Relaxed structures: amorphous Al76Si24 oxynitride with 48% N

A learned potential made each cell by melting and quenching, and DFT then relaxed it at 0 K.

A cell of the glass, with its volume free (Al33N27O29Si10), relaxed in r2SCAN+rVV10:
99
Lattice="10.2734 0 0 0 10.2734 0 0 0 10.2734" pbc="T T T"
Al 7.425 7.565 0.166
Al 8.816 4.946 0.282
N 0.418 5.044 0.3
Al 9.997 9.442 0.293
O 3.247 5.177 0.385
Al 4.46 6.522 0.535
N 4.242 0.515 0.731
O 0.347 2.198 0.722
Si 1.792 4.257 0.696
O 8.069 3.227 0.975
Si 3.055 9.607 1.021
N 5.286 3.337 1.064
N 0.474 7.891 1.229
N 3.68 8.018 1.174
N 8.288 8.754 1.41
N 8.111 6.128 1.619
Al 5.113 1.628 1.858
Si 9.259 7.381 2.009
O 1.855 3.606 2.187
N 5.166 6.153 2.32
Al 0.425 2.203 2.438
O 2.417 9.628 2.586
Al 7.992 10.127 2.606
O 9.765 0.562 2.721
Al 7.77 2.939 2.669
Al 4.95 4.347 2.744
N 6.821 1.305 2.798
Si 4.105 7.445 2.753
Al 1.296 8.084 2.943
Al 6.948 5.974 3.033
O 9.431 3.123 3.28
O 2.643 6.941 3.42
N 4.179 1.869 3.525
N 9.991 7.245 3.535
N 6.646 4.119 3.616
O 1.614 1.663 3.673
O 4.879 8.465 3.724
Al 2.919 0.496 3.845
Al 2.57 3.185 3.789
O 3.661 4.555 3.994
Si 9.905 0.208 4.357
Al 5.793 1.585 4.395
N 8.441 9.479 4.375
O 0.937 9.37 4.511
N 7.485 6.829 4.583
Si 8.905 7.759 4.68
O 1.284 4.121 4.817
Al 2.404 5.637 4.869
Al 9.918 3.259 5.022
Al 5.049 9.067 5.314
O 6.106 0.217 5.431
Si 6.844 4.094 5.357
O 3.529 10.027 5.368
N 9.946 1.431 5.457
O 5.986 2.697 5.849
N 8.454 4.022 5.856
N 1.907 7.11 5.94
Si 0.962 8.487 6.006
N 5.792 5.297 6.065
Si 6.767 6.701 6.118
Al 7.558 9.634 6.055
N 9.547 8.104 6.244
N 6.173 8.245 6.558
O 3.036 4.9 6.764
Al 3.148 0.028 7.062
N 1.385 9.736 7.141
Al 10.166 0.809 7.161
Si 4.599 5.165 7.321
O 7.837 6.335 7.336
O 8.397 0.163 7.375
Al 1.813 6.084 7.449
Al 5.409 2.381 7.547
Al 8.789 4.72 7.503
O 3.882 1.489 7.728
O 0.047 5.715 7.679
O 4.409 6.614 7.949
Al 9.273 7.294 7.892
N 0.319 1.978 8.408
Al 5.39 8.021 8.383
N 3.93 9.255 8.412
N 5.088 3.955 8.457
Al 1.897 8.857 8.768
Al 7.584 0.198 8.945
O 1.931 7.057 8.95
N 6.265 1.496 8.97
N 8.274 3.864 9.031
O 10.175 8.501 8.978
Al 4.672 0.481 9.239
O 6.887 8.884 9.182
O 8.829 6.663 9.608
Al 1.468 1.579 9.72
Al 9.35 2.382 9.704
Al 6.714 3.197 9.889
O 5.886 6.851 9.897
O 2.508 3.019 9.997
Al 4.114 3.729 9.982
Al 0.497 6.79 10.02
O 8.841 0.595 10.097
N 1.694 10.04 10.238

A cell of the glass, with its volume free (Al34N28O31Si11), relaxed in r2SCAN+rVV10:
104
Lattice="10.3269 0 0 0 10.3269 0 0 0 10.3269" pbc="T T T"
O 6.653 2.947 0.035
Si 9.904 10.292 0.137
N 0.917 1.027 0.384
Si 5.943 8.456 0.437
O 8.36 0.644 0.556
O 5.438 9.983 0.58
N 6.16 5.31 0.86
O 0.997 6.773 1.014
Al 0.044 2.772 1.176
N 1.747 3.582 1.173
Al 4.689 6.367 1.242
O 2.584 9.087 1.195
O 10.099 9.275 1.391
N 8.696 6.943 1.625
N 9.631 4.463 1.654
Al 1.821 0.319 1.855
Al 4.876 0.651 1.882
O 3.287 1.485 1.934
Al 6.122 3.512 1.865
O 4.409 3.778 1.864
Si 10.128 5.997 1.89
N 5.964 7.63 1.969
Al 2.193 7.605 2.195
Al 7.991 0.963 2.305
Si 2.967 3.218 2.258
Al 7.145 6.103 2.294
O 3.361 6.4 2.256
N 6.314 1.721 2.464
Al 9.01 8.547 2.55
N 9.41 2.019 2.752
O 7.656 9.621 2.847
Al 8.895 3.755 3.16
N 7.138 4.423 3.226
O 1.245 0.586 3.435
O 0.542 6.382 3.379
Al 6.18 8.604 3.548
N 4.927 10.117 3.548
N 2.47 3.743 3.822
O 2.234 8.436 3.795
Si 5.843 1.179 4.115
Al 0.409 1.91 4.249
O 9.713 8.768 4.173
O 7.44 7.486 4.375
Al 1.274 5.046 4.512
Al 3.67 9.234 4.565
N 4.931 2.501 4.725
N 10.071 3.82 4.693
Al 6.102 4.015 4.728
Al 0.803 7.835 4.731
O 4.9 7.932 4.777
O 5.084 5.362 5.033
Si 3.279 2.939 5.12
N 7.14 0.749 5.153
Al 8.7 9.946 5.271
O 2.082 1.816 5.409
O 1.619 6.482 5.635
O 9.994 0.857 5.753
Si 5.051 6.708 5.857
Si 9.029 4.174 6.002
Si 7.972 7.247 5.96
Al 1.591 0.311 6.235
N 7.298 3.657 6.176
N 8.82 5.817 6.303
O 0.896 8.806 6.338
N 3.237 9.703 6.29
O 3.355 3.831 6.468
Al 6.778 1.861 6.629
N 8.548 8.704 6.712
N 6.501 6.86 6.814
Al 2.466 7.911 6.918
N 4.051 7.015 7.201
O 9.686 3.334 7.324
Al 7.09 5.173 7.342
O 5.106 1.781 7.426
Al 4.394 0.144 7.539
Al 9.725 1.387 7.598
O 5.876 9.564 7.744
O 1.157 1.098 7.789
Al 4.206 3.256 7.871
Al 10.257 8.476 7.93
N 7.852 1.253 7.994
Al 5.742 7.891 8.188
Al 7.763 9.645 8.223
N 5.395 4.653 8.452
Al 4.133 6.033 8.72
N 1.825 7.99 8.672
Al 9.536 4.201 8.88
N 9.607 9.913 8.856
O 3.382 0.049 9.049
O 9.796 7.078 9.03
N 2.972 2.884 9.128
N 7.944 5.13 9.076
Al 2.096 1.308 9.263
O 0.803 4.806 9.264
N 7.158 8.212 9.542
Al 1.122 6.573 9.565
Al 7.883 1.87 9.7
Si 6.492 4.509 9.774
Al 3.067 8.792 9.797
O 9.426 2.751 9.86
O 2.944 5.542 9.872
N 4.612 7.591 9.87
Si 2.193 4.06 9.975
Al 8.334 6.851 9.975

A cell of the glass, with its volume free (Al33N27O29Si10), relaxed in r2SCAN+rVV10:
99
Lattice="10.3061 0 0 0 10.3061 0 0 0 10.3061" pbc="T T T"
Al 5.898 2.603 0.115
Al 0.959 3.811 0.273
Si 10.022 0.569 0.389
Al 7.282 0.01 0.582
N 10.081 2.311 0.552
N 2.551 3.074 0.786
O 6.948 8.485 0.897
O 0.3 5.374 0.958
O 0.667 9.564 1.098
Al 8.16 7.212 1.237
O 7.429 5.569 1.279
Al 4.421 0.991 1.385
N 4.487 5.653 1.528
N 8.832 0.264 1.654
Al 2.38 9.149 1.844
N 5.231 2.657 1.851
Al 3.828 3.884 1.87
N 5.972 0.141 2.064
O 2.87 0.611 2.058
O 1.982 7.151 2.058
N 4.162 8.404 2.12
Si 5.811 8.712 2.193
Al 9.273 2.062 2.307
Si 3.56 6.86 2.399
Al 2.018 2.165 2.542
Al 6.172 5.685 2.534
Al 0.484 6.247 2.536
N 9.35 7.549 2.59
Al 9.939 9.357 2.661
Al 6.361 1.747 2.998
O 7.825 2.706 3.049
N 6.574 7.455 3.086
N 0.416 1.941 3.318
N 2.989 3.473 3.49
O 1.199 9.31 3.477
Si 8.114 7.509 3.863
N 5.808 4.737 4.044
O 3.549 6.304 3.95
N 0.603 5.377 4.124
Al 4.518 3.327 4.446
O 8.292 8.985 4.574
N 5.9 2.118 4.779
N 8.155 6.14 4.828
Al 7.265 3.652 4.875
Al 2.125 4.626 4.938
Al 0.163 2.387 5.045
Si 4.755 5.811 4.975
Si 9.577 5.225 5.195
Al 1.555 9.397 5.213
O 3.257 8.984 5.319
N 9.041 3.563 5.435
O 3.952 4.527 5.709
N 5.352 7.049 5.908
N 0.88 0.718 6.048
Si 5.25 1.139 6.029
O 3.646 1.549 5.988
O 0.602 8.207 6.052
Al 7.502 9.277 6.124
N 5.721 9.829 6.125
N 1.445 3.303 6.16
Si 4.508 8.556 6.256
Al 7.047 6.325 6.352
O 2.208 6.029 6.582
Si 2.123 1.794 6.673
O 6.595 4.583 6.671
N 9.918 5.718 6.813
Si 0.81 6.9 6.945
O 8.262 0.302 6.99
O 7.634 7.817 7.205
O 5.89 1.918 7.415
Al 9.972 0.646 7.501
Al 10.172 3.966 7.473
Al 5.527 3.702 7.781
O 3.972 8.529 7.781
Al 2.61 4.91 7.946
O 9.595 2.313 7.955
O 3.77 3.562 8.138
Al 7.079 0.835 8.253
O 2.176 1.475 8.267
N 1.04 7.336 8.632
N 1.122 4.425 8.862
Al 2.939 7.726 8.864
O 3.527 6.078 9.034
Al 7.396 7.986 8.964
N 8.843 4.552 9.138
O 6.906 9.654 9.154
N 10.055 10.186 9.164
O 6.319 6.635 9.344
Al 3.123 2.392 9.393
Al 10.21 5.868 9.427
Al 8.868 2.783 9.502
N 5.836 4.17 9.559
Al 0.839 8.839 9.662
Al 7.361 5.187 9.805
N 7.401 1.712 9.883
O 8.844 7.26 9.885
O 4.54 1.435 9.957
Al 4.901 5.715 9.987
O 2.566 8.806 10.207

A cell of the glass, with its volume free (Al34N28O31Si11), relaxed in r2SCAN+rVV10:
104
Lattice="10.5251 0 0 0 10.5251 0 0 0 10.5251" pbc="T T T"
N 3.152 1.61 0.132
Al 0.804 9.202 0.092
O 9.203 2.385 0.226
Al 4.868 5.107 0.273
O 10.143 7.948 0.331
Al 7.509 3.198 0.394
Al 6.617 9.954 0.355
Si 2.452 3.16 0.453
N 5.268 6.902 0.733
N 8.197 6.449 0.759
Al 10.504 3.475 0.948
N 3.168 4.705 0.876
O 0.435 5.333 0.889
O 8.036 0.024 1.085
Al 3.877 8.116 1.1
N 4.787 9.859 1.054
N 6.319 4.515 1.328
Si 6.731 6.269 1.509
N 1.303 9.979 1.584
Al 2.131 0.962 1.705
Al 9.84 6.584 1.672
O 7.052 2.221 1.917
N 1.565 2.714 1.889
Al 8.721 1.236 2.2
Si 6.067 3.379 2.624
N 9.56 3.139 2.655
N 4.439 2.963 2.804
Al 3.246 4.408 2.779
N 3.365 8.267 2.861
Al 1.509 8.793 2.95
O 0.231 7.53 2.976
Al 4.458 9.84 3
O 3.159 0.695 3.117
O 6.705 6.662 3.077
O 9.175 5.772 3.386
N 9.577 0.282 3.53
Al 0.701 3.069 3.487
O 5.952 9.129 3.53
Al 8.566 4.196 3.793
O 4.194 5.518 3.798
Si 4.026 1.822 3.947
O 1.81 4.474 3.887
N 6.681 3.898 4.111
Si 6.728 7.882 4.159
Al 3.914 7.238 4.252
Al 9.64 7.169 4.383
O 5.057 0.703 4.454
N 8.269 8.422 4.59
N 1.439 9.412 4.662
Si 8.661 10.09 4.742
Al 0.393 0.3 4.752
O 7.582 0.738 5.084
N 0.836 2.035 5.093
Al 5.438 5.182 5.225
O 2.335 6.948 5.238
O 3.446 2.575 5.257
N 5.611 7.116 5.325
O 8.808 3.511 5.479
Al 2.247 5.193 5.498
Al 7.092 3.007 5.733
O 3.819 8.854 5.701
Al 6.082 0.355 5.833
Si 2.153 8.541 5.85
O 9.836 6.541 6.013
O 9.791 10.205 6.116
Si 2.117 2.484 6.193
Al 10.226 3.005 6.307
O 3.862 5.127 6.329
O 6.394 4.419 6.55
N 1.342 4.004 6.614
Si 5.107 8.244 6.593
O 6.184 1.84 6.811
N 6.246 9.432 6.873
N 1.617 8.629 7.414
O 2.396 1.583 7.47
Si 9.307 6.616 7.555
Al 0.008 9.463 7.674
O 9.95 2.527 7.911
Al 3.889 5.745 7.982
O 7.779 6.149 8.008
N 4.405 7.606 8.036
Al 7.613 9.311 8.1
Al 6.784 4.703 8.246
N 9.198 8.254 8.172
Al 0.933 4.363 8.406
O 10.245 5.622 8.442
O 8.085 0.496 8.528
Al 6.697 1.647 8.5
Al 2.883 8.494 8.712
O 2.348 5.479 8.833
Al 1.893 1.204 9.099
N 5.29 5.363 9.066
N 0.382 0.056 9.23
Al 9.527 1.399 9.188
N 7.165 3.209 9.178
O 3.304 10.185 9.161
Al 5.717 7.222 9.413
O 5.726 0.74 9.704
N 6.951 8.582 9.676
N 1.217 3.147 9.805
Al 8.607 7.712 10.009
Si 4.246 0.356 10.31
N 2.423 7.824 10.416
Al 1.909 6.012 10.518

A cell of the glass, with its volume free (Al33N27O29Si10), relaxed in r2SCAN+rVV10:
99
Lattice="10.265 0 0 0 10.265 0 0 0 10.265" pbc="T T T"
Al 0.995 8.656 0.087
Al 1.594 2.907 0.377
N 8.9 5.357 0.42
Al 7.894 8.745 0.73
N 7.787 0.285 0.833
Al 4.12 5.493 0.8
N 2.79 1.435 0.944
Al 9.339 3.536 0.907
Si 10.066 6.51 0.909
N 9.587 8.132 1.095
Al 4.916 8.592 1.111
O 2.724 4.299 1.23
N 3.903 7.208 1.402
Al 4.26 3.051 1.617
O 5.359 1.731 1.826
O 7.992 2.87 1.934
O 6.519 8.427 1.949
N 0.601 3.249 2.019
N 1.602 9.056 2.008
Si 8.1 1.219 2.126
Si 2.621 0.196 2.167
N 5.317 4.639 2.275
O 0.389 6.08 2.424
O 4.162 9.719 2.406
O 9.64 0.698 2.545
Al 1.612 4.632 2.77
Al 2.804 7.549 2.821
Al 10.034 9.149 2.786
O 7.427 6.075 2.979
Al 5.373 0.57 3.073
Al 7.143 4.25 3.055
Al 0.61 1.836 3.178
O 2.954 5.768 3.253
Si 7.08 7.637 3.267
O 7.144 0.809 3.44
O 3.527 3.414 3.578
Si 4.317 4.913 3.602
N 8.639 8.15 3.582
N 2.235 0.878 3.707
Al 9.203 6.207 3.699
O 8.875 4.469 3.885
O 6.589 3.261 4.401
O 5.988 7.776 4.469
Al 3.425 2.029 4.589
O 1.244 4.691 4.617
O 10.226 2.233 4.726
N 2.45 7.805 4.697
N 5.026 1.07 4.859
Si 6.664 1.752 4.867
N 0.066 9.724 4.935
O 4.815 5.527 5.03
Al 1.857 9.591 4.961
Al 9.982 3.894 5.146
Al 9.181 8.369 5.337
Al 1.377 6.318 5.412
N 9.846 6.643 5.439
Si 5.856 6.657 5.68
Al 9.715 0.99 5.852
N 7.795 1.206 5.958
O 7.17 5.884 6.106
O 3.111 2.259 6.254
Al 3.235 7.848 6.457
N 7.957 8.668 6.613
Al 4.13 0.65 6.721
Al 8.827 5.693 6.708
N 2.736 9.649 6.654
N 9.602 4.083 6.891
Si 7.311 10.199 6.934
O 2.13 6.497 7.107
N 4.992 7.294 7.085
O 5.641 9.979 7.144
N 0.302 1.234 7.485
Al 3.232 3.026 7.839
O 4.773 3.975 7.754
Al 1.367 10.003 7.931
Al 0.199 3.048 8.101
Al 4.984 5.761 8.136
O 8.94 6.543 8.261
Al 8.658 8.434 8.313
O 3.847 1.441 8.395
Al 5.84 8.631 8.441
N 7.778 0.058 8.544
N 1.848 3.812 8.771
Al 2.018 5.706 8.794
N 10.225 9.215 8.894
Al 9.452 0.761 9.024
N 6.519 5.187 9.037
Si 5.799 3.664 9.114
O 6.603 2.329 9.181
O 3.7 5.989 9.301
O 2.336 9.552 9.448
Si 7.852 6.096 9.476
N 7.24 7.764 9.55
Al 3.602 0.443 9.807
Al 6.607 0.717 9.805
N 9.971 2.413 9.847
N 5.163 9.689 9.891
O 1.099 6.687 10.09
O 4.659 3.694 10.254

A cell of the glass, with its volume free (Al34N28O31Si11), relaxed in r2SCAN+rVV10:
104
Lattice="10.4809 0 0 0 10.4809 0 0 0 10.4809" pbc="T T T"
N 3.261 0.386 0.611
N 1.446 8.786 0.623
N 7.88 1.019 0.669
O 0.018 6.221 0.665
O 9.42 3.641 0.756
N 7.919 6.085 0.764
Al 6.157 5.166 1.171
O 7.578 8.984 1.183
Al 9.304 1.995 1.344
Si 9.296 5.147 1.291
O 0.568 1.409 1.425
Si 3.142 5.184 1.394
Al 1.331 7.246 1.478
Al 4.701 7.947 1.492
Al 1.858 2.658 1.565
O 4.493 4.34 1.589
Al 1.635 10.373 1.563
O 3.154 6.797 1.71
Al 6.703 0.152 1.986
O 5.474 1.632 1.981
N 1.745 4.48 2.026
Al 7.457 7.45 1.994
O 6.875 3.906 2.123
O 5.115 9.549 2.064
Al 4.109 0.563 2.316
N 5.786 6.74 2.34
O 2.886 1.993 2.82
Al 5.329 3.242 2.92
N 9.532 5.045 2.982
O 8.973 2.145 3.127
Si 0.736 5.233 3.242
N 0.968 6.975 3.243
N 2.022 9.928 3.423
Al 7.831 3.427 3.505
O 8.285 7.569 3.574
N 7.108 10.462 3.803
Al 0.566 8.752 3.864
O 9.712 9.885 3.894
O 4.422 0.673 4.149
Al 5.146 6.405 4.143
O 4.916 4.651 4.182
N 6.372 2.603 4.395
Al 8.736 6.037 4.407
Al 9.494 1.089 4.46
Al 2.576 1.171 4.461
Al 8.141 9.148 4.465
Si 6.01 0.975 4.658
O 0.598 1.966 4.675
O 7.635 4.732 4.659
N 1.193 4.882 4.856
Al 1.838 6.637 5.034
N 3.596 7.381 5.02
Al 2.671 9.042 5.051
Si 1.033 3.331 5.536
O 2.594 2.709 5.637
Al 6.156 4.112 5.559
N 1.009 8.221 5.588
N 6.033 6.756 5.752
N 2.932 0.04 6.067
O 8.865 1.104 6.165
N 9.083 6.348 6.182
N 5.973 0.677 6.33
N 8.34 8.917 6.296
Si 4.616 7.39 6.506
O 10.23 3.5 6.687
Al 7.48 7.321 6.738
Al 10.06 7.878 6.739
Si 4.53 0.032 6.912
O 5.048 3.687 6.915
Al 7.569 10.469 7.014
Al 3.612 2.799 7.065
O 7.32 4.107 7.126
Al 8.919 4.776 7.09
N 4.882 8.902 7.307
Al 9.737 1.892 7.509
O 0.875 1.301 7.596
O 3.991 6.414 7.646
Si 2.168 0.342 7.652
O 2.697 3.932 7.932
N 3.687 1.199 8.08
Al 6.074 3.773 8.392
N 0.066 7.481 8.438
N 7.122 7.433 8.575
N 2.111 9.508 8.601
O 8.444 2.063 8.668
O 8.768 5.287 8.871
Al 5.898 8.766 8.868
N 7.026 10.283 8.914
O 0.677 4.476 9.34
Al 10.369 6.011 9.332
Al 4.455 6.368 9.29
Si 2.198 4.13 9.386
Al 0.598 8.911 9.372
N 5.767 2.355 9.52
Si 7.45 6.112 9.518
Si 7.187 1.457 9.585
O 9.824 10.029 9.642
N 5.943 5.233 9.7
Al 4.064 1.651 9.919
N 4.566 8.08 10.115
Al 3.062 9.277 10.092
O 3.07 5.383 10.153
Al 8.287 9.845 10.282
O 2.653 2.886 10.388
